Relaxed structures from a DFT study of an O vacancy near the interface of amorphous Al2O3 on amorphous InGa3Zn2O8

They can include metastable forms and reference structures, such as a clean host or a free molecule. Learned potentials proposed many of the starting structures, and made any amorphous part.

A reaction's end (Al52Ga30H2In10O157Zn20), relaxed in r2SCAN:
271
Lattice="11 0 0 0 11 0 0 0 25.3497" pbc="T T T"
Ga 8.377 3.934 0.169
In 2.51 3.913 0.347
O 7.842 9.546 0.281
O 0.309 9.98 0.264
Zn 3.578 0.724 0.702
Zn 7.671 0.497 0.804
O 5.532 7.299 0.832
Ga 5.559 5.286 0.903
Ga 9.582 9.169 0.918
Ga 3.435 7.359 1.005
O 5.829 3.239 1.131
O 3.7 5.478 1.108
O 9.015 5.452 1.169
O 1.521 7.791 1.205
In 0.012 6.255 1.318
O 8.922 2.813 1.557
Zn 10.887 2.978 1.582
O 0.366 1.099 1.71
O 3.005 2.362 1.663
O 3.305 10.137 1.72
Zn 1.445 9.766 1.877
O 6.296 0.44 2.192
O 9.018 10.632 2.168
O 9.849 7.872 2.349
O 0.713 4.505 2.38
Ga 6.038 2.188 2.599
Zn 8.311 6.462 2.741
O 6.008 5.532 2.762
O 3.876 7.845 2.803
O 7.233 8.053 3.038
Ga 10.344 0.475 3.126
Zn 8.697 3.737 3.213
Ga 5.598 7.319 3.264
Ga 2.814 2.074 3.442
Ga 3.838 9.898 3.449
In 7.286 10.062 3.46
O 0.396 9.909 3.593
O 4.641 2.611 3.84
O 7.279 2.538 3.928
Zn 4.747 4.651 3.88
O 0.92 6.77 3.876
Ga 10.706 8.154 3.967
O 2.861 0.399 4.108
Ga 1.241 4.851 4.099
O 10.01 1.906 4.277
O 8.72 5.289 4.274
Zn 2.762 7.184 4.337
O 5.412 9.819 4.387
O 1.756 2.986 4.595
O 3.086 5.262 4.683
O 2.944 8.963 5.049
O 8.614 10.729 4.952
O 5.181 7.259 5.128
Zn 1.61 10.413 5.133
Ga 8.301 1.58 5.182
Ga 5.472 2.516 5.544
O 5.883 4.322 5.602
O 10.047 8.064 5.651
O 0.514 4.736 5.847
Zn 10.7 2.94 5.865
Ga 4.627 8.879 5.953
O 6.639 1.219 6.104
In 7.803 5.031 6.174
Zn 4.795 5.915 6.396
O 8.748 2.914 6.482
In 2.436 3.892 6.538
Zn 10.737 6.371 6.592
O 4.043 2.466 6.733
In 9.117 9.626 6.693
O 0.563 10.336 6.697
O 4.528 10.474 6.984
O 7.084 9.207 7.216
Ga 6.304 10.857 7.34
O 0.947 2.483 7.443
O 9.167 5.789 7.47
O 1.325 7.085 7.483
O 6.307 6.041 7.643
O 3.644 5.125 7.74
Zn 1.514 0.622 7.768
O 4.218 8.067 7.764
Ga 0.852 8.783 7.768
O 8.868 0.301 8.063
Ga 4.443 1.937 8.442
In 8.025 2.243 8.451
O 10.112 8.913 8.496
O 6.121 1.173 8.694
Zn 2.889 6.739 8.7
Ga 3.861 9.802 8.66
In 6.18 7.847 8.773
O 3.144 0.762 8.901
Ga 5.431 4.856 8.922
O 2.034 9.547 8.906
O 7.109 4.014 9.076
Ga 0.355 2.749 9.216
Zn 8.759 5.147 9.225
O 9.631 3.234 9.513
O 5.462 9.7 9.649
O 0.251 0.886 9.716
O 4.496 3.312 9.656
O 1.623 3.959 9.806
Ga 9.598 10.925 9.762
Ga 9.506 7.918 9.919
O 4.847 6.319 9.956
O 7.782 7.328 9.98
O 10.068 6.235 10.347
Zn 1.91 0.054 10.373
Zn 6.293 0.234 10.556
O 8.205 0.98 10.555
O 2.117 6.944 10.619
Ga 3.082 3.345 10.821
O 9.803 9.479 10.998
In 0.76 5.415 11.145
O 2.983 9.816 11.34
O 2.45 1.763 11.544
In 9.123 2.566 11.644
Zn 7.852 6.293 11.726
Ga 4.437 6.362 11.76
Ga 2.206 8.295 11.909
O 10.982 3.513 11.958
O 3.524 4.674 12.041
O 5.312 1.016 12.052
O 8.224 4.446 12.152
O 6.088 6.87 12.412
Zn 3.672 0.165 12.541
O 10.289 1.083 12.836
Ga 1.073 1.553 12.818
Ga 9.855 9.092 12.841
O 3.501 7.46 12.983
O 8.511 7.814 12.963
O 0.638 8.32 13.002
O 0.612 5.628 13.266
Ga 6.177 1.849 13.403
O 1.959 0.065 13.518
Ga 6.747 8.212 13.537
O 8.022 2.099 13.622
O 5.983 3.661 13.664
Al 0.044 4.037 13.671
Zn 4.105 4.126 13.766
Al 7.823 4.067 13.834
O 6.574 10.008 13.772
O 1.278 2.851 14.081
Al 0.709 7.035 14.264
O 9.72 10.008 14.43
Ga 9.444 0.93 14.589
O 9.551 4.01 14.601
O 7.506 5.576 14.8
Al 3.752 7.477 14.83
O 4.218 5.681 15.023
O 5.518 1.335 15.109
O 5.791 7.586 15.093
O 3.375 9.285 15.083
Al 2.006 10.451 15.149
O 2.096 6.759 15.257
O 10.347 7.256 15.323
Al 6.487 10.819 15.307
O 3.301 3.406 15.502
Al 5.89 5.76 15.632
Al 8.794 6.461 15.733
O 8.081 0.342 15.91
O 10.555 1.882 15.902
Al 1.455 2.486 15.853
Al 2.561 5.103 15.884
Al 9.967 8.969 15.925
O 2.3 0.933 16.044
O 8.294 8.188 16.093
O 0.685 9.626 16.057
Al 4.807 2.67 16.163
O 0.86 4.256 16.154
Al 9.882 3.558 16.41
O 5.853 4.09 16.484
O 5.764 9.781 16.511
Al 6.619 8.19 16.735
Al 4.094 9.35 16.723
O 8.163 2.838 16.943
O 9.048 5.16 16.937
O 4.094 7.633 16.98
O 6.733 6.342 17.189
Al 7.387 4.383 17.359
Al 8.049 1.179 17.48
O 4.368 1.895 17.645
O 2.702 5.297 17.622
O 2.928 10.162 17.641
O 1.607 2.497 17.814
Al 1.177 9.581 17.797
Al 2.736 0.986 17.923
Al 2.958 6.967 18.148
Al 1.262 4.318 18.246
O 10.274 9.077 18.16
O 6.619 0.575 18.329
O 10.361 3.435 18.268
O 1.478 7.914 18.259
O 9.437 0.785 18.508
O 6.935 8.511 18.46
O 0.962 0.168 18.618
Al 0.002 1.778 18.584
O 0.202 5.688 18.67
Al 7.336 6.813 18.936
Al 9.546 5.021 19.034
Al 10.833 7.401 19.008
O 7.598 4.712 19.089
O 9.073 6.825 19.117
Al 5.195 1.492 19.185
Al 6.462 10.02 19.39
Al 9.544 10.219 19.376
O 4.807 9.303 19.638
O 3.474 0.88 19.665
O 3.605 6.777 19.754
O 2.008 4.199 20.004
O 6.013 2.84 20.1
O 6.082 6.402 20.117
O 8.042 10.034 20.246
O 0.551 1.866 20.295
Al 1.07 0.113 20.508
Al 6.202 4.633 20.477
O 5.772 0.392 20.61
Al 4.999 7.791 20.644
O 2.184 9.698 20.604
Al 3.047 5.453 20.749
O 0.248 7.462 20.736
Al 3.869 10.415 20.686
O 9.793 4.74 20.82
O 10.513 10.301 20.817
Al 1.453 3.015 21.215
Al 6.609 1.737 21.447
O 4.47 4.588 21.368
Al 0.207 5.779 21.599
Al 1.827 8.117 21.563
O 6.32 8.559 21.629
O 8.325 2.169 21.901
O 1.972 6.243 21.874
O 3.702 8.187 21.898
Al 7.697 9.508 21.91
O 7.184 4.633 21.992
Al 8.82 3.918 22.056
O 2.825 2.403 22.204
O 1.111 0.359 22.304
O 0.641 4.011 22.366
O 4.001 10.89 22.5
Al 4.24 3.367 22.625
Al 10.718 10.149 22.628
H 8.073 6.702 22.721
O 5.694 2.371 22.825
O 9.172 9.008 22.774
O 7.173 0.038 22.857
Al 2.585 0.82 23.041
O 10.383 6.051 23.135
O 0.911 8.811 23.059
Al 6.812 5.795 23.312
Al 8.48 1.246 23.446
O 5.293 6.511 23.468
Al 4.343 7.94 23.497
Al 9.384 7.407 23.571
Al 5.455 10.812 23.55
O 9.277 3.83 23.824
O 10.017 0.473 23.871
Al 0.031 4.321 23.973
O 5.474 9.176 24.197
O 4.152 3.531 24.379
O 2.979 8.015 24.63
O 2.156 0.705 24.706
Al 5.737 2.559 24.747
H 7.745 7.27 24.708
O 7.571 1.952 24.801
O 6.804 4.774 24.824
Al 1.135 8.41 24.8
O 5.14 0.873 24.916
O 0.479 2.769 25.004
O 1.04 5.278 25.078
O 10.294 7.793 25.065
Al 0.436 0.88 25.188
Al 6.616 8.338 25.262

A reaction's end (Al52Ga30In10O157Zn20), relaxed in r2SCAN:
269
Lattice="11 0 0 0 11 0 0 0 25.3497" pbc="T T T"
O 7.843 9.29 0.132
Ga 8.367 3.833 0.249
O 0.22 9.879 0.239
In 2.53 3.938 0.454
Zn 7.506 0.244 0.666
Zn 3.574 0.688 0.682
Ga 9.531 9.031 0.905
Ga 5.608 5.264 0.982
O 5.933 7.188 1.004
O 3.732 5.533 1.089
Ga 3.235 7.338 1.052
O 5.798 3.207 1.207
O 8.911 5.406 1.189
In 10.913 6.144 1.226
O 1.397 7.713 1.185
O 9.021 2.767 1.62
O 2.964 2.307 1.677
Zn 10.97 2.821 1.714
O 3.23 10.102 1.7
O 0.335 0.913 1.754
Zn 1.361 9.853 1.878
O 8.926 10.503 2.095
O 6.253 0.339 2.16
O 0.802 4.452 2.31
O 9.829 7.754 2.324
Ga 6.03 2.086 2.609
O 3.897 7.829 2.731
O 6.008 5.441 2.847
Zn 8.284 6.385 2.811
Ga 5.635 7.275 3.148
Ga 10.202 0.345 3.154
Zn 8.715 3.64 3.273
O 7.298 7.955 3.378
Ga 3.793 9.852 3.422
Ga 2.808 2.02 3.465
In 7.248 9.994 3.476
O 0.322 9.82 3.588
O 7.266 2.441 3.934
O 4.637 2.517 3.865
O 0.984 6.716 3.868
Ga 10.713 8.042 3.94
Zn 4.778 4.565 3.958
O 2.8 0.338 4.089
Ga 1.251 4.815 4.075
O 9.992 1.861 4.248
O 8.756 5.194 4.317
Zn 2.848 7.114 4.359
O 5.363 9.81 4.37
O 1.711 2.931 4.579
O 3.088 5.161 4.681
O 8.672 10.686 4.891
O 2.906 8.929 5.016
O 5.022 7.215 5.055
Zn 1.548 10.346 5.106
Ga 8.305 1.523 5.205
Ga 5.484 2.427 5.563
O 10.069 7.997 5.636
O 5.907 4.235 5.658
Zn 10.726 2.89 5.833
O 0.519 4.698 5.827
Ga 4.596 8.86 5.925
O 6.658 1.129 6.111
In 7.826 4.968 6.212
Zn 4.826 5.902 6.389
O 8.775 2.847 6.498
In 2.448 3.871 6.521
Zn 10.751 6.323 6.595
O 4.03 2.417 6.723
In 9.133 9.57 6.672
O 0.535 10.3 6.691
O 4.537 10.443 6.973
O 7.1 9.16 7.183
O 0.963 2.455 7.434
Ga 6.312 10.8 7.391
O 9.197 5.731 7.495
O 1.354 7.042 7.463
O 6.328 6.03 7.623
Zn 1.514 0.584 7.744
O 3.672 5.095 7.729
Ga 0.856 8.733 7.749
O 4.222 8.042 7.759
O 8.844 0.242 8.079
Ga 4.436 1.918 8.44
In 8.04 2.215 8.475
O 10.119 8.834 8.462
Ga 3.86 9.777 8.645
O 6.122 1.172 8.691
Zn 2.898 6.704 8.697
In 6.193 7.829 8.753
O 3.146 0.729 8.881
Ga 5.437 4.835 8.903
O 2.028 9.526 8.878
O 7.12 4.002 9.045
Ga 0.37 2.736 9.198
Zn 8.773 5.128 9.256
O 9.652 3.224 9.535
O 4.499 3.297 9.647
O 5.497 9.713 9.595
O 0.248 0.875 9.707
O 1.611 3.956 9.817
Ga 9.588 10.933 9.783
O 4.862 6.303 9.943
Ga 9.513 7.904 9.915
O 7.784 7.328 9.976
Zn 1.907 0.033 10.345
O 10.057 6.226 10.392
Zn 6.298 0.247 10.552
O 8.209 1.01 10.559
O 2.11 6.922 10.613
Ga 3.085 3.347 10.811
O 9.806 9.476 10.983
In 0.749 5.393 11.189
O 3.003 9.803 11.3
O 2.454 1.747 11.494
In 9.16 2.597 11.669
Zn 7.862 6.312 11.726
Ga 4.45 6.365 11.746
Ga 2.204 8.291 11.878
O 5.321 1.029 12.046
O 3.544 4.673 12.03
O 0.003 3.531 12.063
O 8.201 4.456 12.132
O 6.093 6.897 12.406
Zn 3.671 0.177 12.498
O 10.29 1.049 12.804
Ga 1.064 1.551 12.76
Ga 9.866 9.118 12.84
O 3.509 7.476 12.958
O 8.521 7.838 12.965
O 0.645 8.341 12.989
O 0.673 5.653 13.296
Ga 6.191 1.866 13.394
O 1.968 0.058 13.477
Ga 6.758 8.24 13.529
O 8.036 2.111 13.617
O 5.993 3.676 13.675
Al 0.16 4.066 13.834
Zn 4.111 4.135 13.759
Al 7.835 4.094 13.824
O 6.589 10.036 13.77
O 1.376 2.786 14.034
Al 0.729 7.077 14.271
O 9.726 10.025 14.438
Ga 9.459 0.943 14.571
O 9.545 4.03 14.59
O 7.513 5.611 14.791
Al 3.768 7.511 14.79
O 4.221 5.713 15.005
O 5.534 1.364 15.109
O 5.786 7.623 15.085
O 3.403 9.311 15.08
Al 2.035 10.482 15.114
O 2.122 6.832 15.27
O 10.364 7.291 15.333
Al 6.501 10.849 15.303
O 3.324 3.44 15.507
Al 5.894 5.798 15.619
Al 8.803 6.5 15.716
Al 1.518 2.515 15.808
O 8.091 0.38 15.909
O 10.573 1.911 15.879
O 0.855 4.304 15.869
Al 2.558 5.148 15.852
Al 9.984 9.004 15.947
O 2.339 0.953 16.036
O 0.721 9.665 16.029
O 8.298 8.22 16.084
Al 4.835 2.709 16.152
Al 9.872 3.58 16.376
O 5.864 4.136 16.479
O 5.779 9.819 16.515
Al 6.625 8.224 16.731
Al 4.112 9.369 16.719
O 9.054 5.199 16.933
O 8.168 2.889 16.958
O 4.128 7.662 17.029
O 6.737 6.385 17.18
Al 7.381 4.438 17.366
Al 8.061 1.225 17.469
O 2.667 5.315 17.601
O 4.4 1.965 17.653
O 2.98 10.208 17.658
O 1.642 2.578 17.762
Al 1.221 9.638 17.758
Al 2.777 1.039 17.904
O 10.274 9.133 18.095
O 10.421 3.485 18.195
Al 2.955 6.988 18.152
O 1.494 7.975 18.233
O 6.629 0.652 18.333
Al 1.3 4.347 18.348
O 9.455 0.824 18.487
Al 0.022 1.813 18.532
O 6.938 8.564 18.458
O 0.999 0.22 18.582
O 0.23 5.745 18.598
Al 9.565 5.078 18.944
Al 7.344 6.858 18.926
Al 10.851 7.455 18.949
O 7.6 4.801 19.091
O 9.092 6.886 19.073
Al 5.222 1.603 19.209
Al 9.537 10.249 19.346
Al 6.471 10.097 19.362
O 3.486 0.973 19.663
O 4.838 9.369 19.7
O 3.549 6.812 19.787
O 2.012 4.241 20.074
O 6.069 6.48 20.112
O 0.573 1.904 20.245
O 6.01 2.963 20.159
O 8.036 10.081 20.239
Al 1.084 0.149 20.48
O 5.791 0.501 20.617
Al 6.253 4.743 20.557
O 2.233 9.751 20.624
O 9.877 4.728 20.67
O 0.272 7.525 20.675
Al 5.002 7.85 20.673
Al 3.898 10.532 20.677
Al 3.02 5.52 20.844
O 10.534 10.317 20.767
Al 1.397 3.037 21.25
Al 6.648 1.842 21.493
O 4.468 4.716 21.508
Al 0.097 5.868 21.543
Al 1.817 8.153 21.55
O 6.314 8.592 21.716
O 1.851 6.246 21.938
O 3.688 8.098 21.945
Al 7.682 9.591 21.916
O 8.329 2.37 21.955
Al 8.979 4.22 22.148
O 7.287 4.909 22.056
O 1.089 0.408 22.273
O 2.779 2.455 22.264
O 0.471 3.958 22.398
O 4.006 10.934 22.496
Al 10.695 10.163 22.591
Al 4.212 3.413 22.684
O 9.162 9.036 22.727
O 9.831 6.023 22.786
O 7.181 0.139 22.851
O 5.699 2.473 22.855
O 0.905 8.835 23.036
Al 2.559 0.821 23.052
Al 8.535 1.412 23.465
Al 6.884 5.87 23.514
Al 9.159 7.428 23.59
Al 4.293 8.031 23.561
Al 5.463 10.866 23.558
O 5.42 6.728 23.822
O 10.014 0.487 23.853
O 9.322 3.713 23.945
Al 0.091 3.934 24.08
O 5.415 9.251 24.265
O 4.11 3.553 24.434
O 2.132 0.538 24.701
O 2.923 8.015 24.669
Al 5.758 2.644 24.78
O 6.738 4.597 24.831
Al 1.058 8.379 24.776
O 5.138 0.935 24.915
O 7.573 1.917 24.881
O 0.964 5.152 24.995
O 10.279 7.662 24.974
Al 6.601 8.081 24.982
O 0.55 2.574 25.1
Al 0.41 0.738 25.207

A reaction's end (Al52Ga30H2In10O157Zn20), relaxed in HSE06:
271
Lattice="11 0 0 0 11 0 0 0 25.3497" pbc="T T T"
O 7.86 9.404 0.137
O 0.247 9.883 0.245
Ga 8.371 3.861 0.258
In 2.541 3.919 0.447
Zn 7.562 0.323 0.697
Zn 3.562 0.652 0.665
H 8.021 6.862 0.712
O 5.522 7.313 0.679
Ga 5.554 5.325 0.916
Ga 9.56 9.061 0.898
Ga 3.468 7.394 0.961
O 3.701 5.504 1.105
O 1.508 7.723 1.146
O 5.837 3.204 1.167
H 7.663 7.349 1.167
O 9.1 5.292 1.318
In 0.036 6.171 1.272
O 8.969 2.708 1.6
O 0.352 0.955 1.733
O 2.998 2.286 1.662
Zn 10.924 2.856 1.656
O 3.269 10.076 1.713
Zn 1.408 9.716 1.86
O 8.969 10.505 2.132
O 6.295 0.357 2.183
O 0.854 4.417 2.31
O 9.876 7.779 2.324
Ga 6.062 2.107 2.591
O 6.002 5.558 2.757
O 3.925 7.816 2.773
Zn 8.374 6.373 2.907
Ga 10.272 0.369 3.123
O 7.282 7.979 3.194
Zn 8.725 3.619 3.26
Ga 2.846 2.005 3.447
Ga 5.616 7.317 3.357
Ga 3.829 9.836 3.433
In 7.279 10.008 3.478
O 0.372 9.833 3.584
O 4.666 2.551 3.834
O 0.94 6.695 3.83
O 7.275 2.441 3.946
Zn 4.801 4.59 3.878
Ga 10.725 8.076 3.951
O 2.874 0.334 4.107
Ga 1.294 4.783 4.065
O 10.004 1.827 4.276
Zn 2.788 7.118 4.291
O 8.728 5.152 4.36
O 5.402 9.715 4.363
O 1.782 2.926 4.583
O 3.118 5.196 4.649
O 8.63 10.662 4.949
O 2.929 8.899 5.021
Zn 1.595 10.345 5.109
Ga 8.305 1.504 5.213
O 5.117 7.204 5.167
Ga 5.493 2.451 5.539
O 5.91 4.259 5.607
O 10.045 8.003 5.624
O 0.54 4.684 5.803
Zn 10.698 2.904 5.872
Ga 4.583 8.832 5.967
O 6.636 1.135 6.099
In 7.809 4.934 6.25
Zn 4.805 5.834 6.421
O 8.758 2.822 6.515
In 2.447 3.841 6.517
Zn 10.752 6.317 6.584
O 4.065 2.438 6.726
In 9.126 9.559 6.706
O 0.575 10.287 6.692
O 4.537 10.422 6.978
O 7.104 9.168 7.234
Ga 6.305 10.804 7.372
O 0.962 2.466 7.456
O 9.205 5.692 7.483
O 1.337 7.053 7.467
O 3.618 5.073 7.737
O 6.308 6 7.66
Zn 1.485 0.584 7.785
O 4.215 8.036 7.789
Ga 0.862 8.741 7.775
O 8.878 0.241 8.108
Ga 4.449 1.917 8.438
In 8.054 2.195 8.507
O 10.121 8.81 8.461
O 6.13 1.155 8.689
Zn 2.872 6.684 8.705
Ga 3.863 9.775 8.662
In 6.177 7.818 8.776
O 3.159 0.73 8.876
O 2.035 9.53 8.901
O 7.134 3.979 9.044
Ga 5.457 4.823 8.957
Ga 0.38 2.74 9.227
Zn 8.795 5.117 9.259
O 9.661 3.213 9.552
O 5.482 9.698 9.622
O 0.267 0.874 9.711
O 4.495 3.29 9.651
Ga 9.6 10.952 9.819
O 1.608 3.954 9.864
Ga 9.501 7.906 9.922
O 4.867 6.287 9.972
O 7.781 7.31 9.971
Zn 1.946 0.051 10.368
O 10.063 6.235 10.391
Zn 6.292 0.243 10.565
O 8.219 1.024 10.578
O 2.109 6.906 10.642
Ga 3.09 3.345 10.834
O 9.793 9.475 10.99
In 0.73 5.398 11.215
O 2.991 9.792 11.339
O 2.452 1.747 11.517
In 9.164 2.609 11.698
Zn 7.84 6.321 11.751
Ga 4.441 6.364 11.772
Ga 2.202 8.277 11.906
O 3.576 4.659 12.047
O 5.332 1.017 12.076
O 10.983 3.557 12.084
O 8.184 4.456 12.144
O 6.077 6.919 12.419
Zn 3.692 0.14 12.541
O 10.305 1.065 12.819
Ga 1.084 1.536 12.802
Ga 9.86 9.107 12.851
O 3.499 7.466 12.989
O 8.5 7.854 12.97
O 0.632 8.33 12.997
O 0.673 5.654 13.311
Ga 6.202 1.854 13.423
O 1.987 0.058 13.519
O 8.044 2.105 13.623
Ga 6.744 8.246 13.554
O 6.004 3.662 13.702
Zn 4.13 4.139 13.784
Al 7.831 4.097 13.838
O 6.57 10.038 13.802
Al 0.156 4.07 13.855
O 1.377 2.797 14.044
Al 0.723 7.074 14.288
O 9.719 10.03 14.439
Ga 9.455 0.95 14.581
O 9.536 4.036 14.6
O 7.508 5.615 14.802
Al 3.76 7.51 14.833
O 4.218 5.715 15.027
O 5.533 1.363 15.132
O 5.787 7.62 15.108
O 3.408 9.313 15.103
Al 2.044 10.483 15.157
O 2.112 6.825 15.285
O 10.348 7.296 15.332
Al 6.494 10.845 15.335
O 3.325 3.443 15.52
Al 5.892 5.8 15.636
Al 8.789 6.504 15.736
Al 1.506 2.526 15.819
O 8.086 0.386 15.919
O 10.566 1.923 15.876
O 0.849 4.308 15.867
Al 2.553 5.143 15.861
Al 9.98 9.008 15.943
O 0.709 9.668 16.038
O 2.327 0.971 16.052
O 8.299 8.227 16.101
Al 4.83 2.712 16.173
Al 9.858 3.581 16.383
O 5.861 4.139 16.494
O 5.775 9.807 16.537
Al 6.63 8.221 16.751
Al 4.108 9.363 16.752
O 9.049 5.199 16.938
O 8.164 2.892 16.966
O 4.096 7.651 17.017
O 6.744 6.383 17.185
Al 7.381 4.44 17.373
Al 8.048 1.23 17.48
O 2.643 5.311 17.606
O 2.947 10.215 17.639
O 4.393 1.964 17.668
O 1.63 2.589 17.768
Al 1.2 9.643 17.77
Al 2.767 1.047 17.911
Al 2.924 6.983 18.144
O 10.273 9.142 18.103
O 10.418 3.499 18.197
O 1.477 7.98 18.239
O 6.623 0.64 18.337
Al 1.273 4.354 18.351
O 9.459 0.848 18.474
Al 0.019 1.831 18.53
O 6.92 8.542 18.48
O 0.982 0.235 18.583
O 0.213 5.756 18.6
Al 7.335 6.841 18.942
Al 9.555 5.087 18.955
Al 10.834 7.461 18.957
O 7.601 4.803 19.094
O 9.082 6.889 19.078
Al 5.223 1.578 19.215
Al 9.554 10.282 19.332
Al 6.458 10.072 19.396
O 4.787 9.379 19.622
O 3.478 0.963 19.663
O 3.544 6.803 19.765
O 1.976 4.26 20.074
O 6.046 6.454 20.102
O 0.567 1.925 20.246
O 6.035 2.937 20.154
O 8.058 10.126 20.204
Al 1.068 0.175 20.475
O 5.791 0.481 20.619
Al 6.23 4.724 20.562
Al 4.985 7.854 20.606
O 2.182 9.765 20.593
O 9.87 4.737 20.681
O 0.257 7.528 20.679
Al 3.857 10.496 20.656
Al 3.017 5.517 20.826
O 10.523 10.345 20.769
Al 1.382 3.061 21.255
O 4.445 4.644 21.43
Al 6.659 1.827 21.485
Al 0.099 5.872 21.545
Al 1.802 8.171 21.527
O 6.337 8.65 21.536
O 1.863 6.271 21.922
O 3.674 8.195 21.862
Al 7.695 9.618 21.863
O 8.334 2.383 21.962
O 7.279 4.905 22.056
Al 8.965 4.236 22.156
O 1.077 0.426 22.269
O 2.756 2.48 22.278
O 0.47 3.999 22.401
O 3.982 10.958 22.459
Al 10.697 10.185 22.584
Al 4.217 3.409 22.674
O 9.154 9.068 22.709
O 7.191 0.155 22.81
O 9.815 6.054 22.78
O 5.69 2.445 22.851
Al 2.55 0.838 23.034
O 0.887 8.844 23.024
O 5.223 6.522 23.449
Al 8.531 1.41 23.45
Al 6.809 5.919 23.457
Al 4.293 7.966 23.464
Al 5.457 10.863 23.476
Al 9.183 7.477 23.561
O 10.011 0.494 23.862
O 9.323 3.753 23.957
Al 0.089 3.962 24.083
O 5.466 9.206 24.074
O 4.134 3.52 24.434
O 2.948 8.044 24.599
O 2.135 0.546 24.683
O 7.556 1.939 24.845
Al 5.728 2.558 24.774
Al 1.102 8.382 24.755
O 5.143 0.857 24.896
O 6.812 4.782 24.903
O 0.984 5.148 25.008
O 10.274 7.684 24.979
Al 6.644 8.209 24.959
O 0.553 2.584 25.077
Al 0.426 0.746 25.207
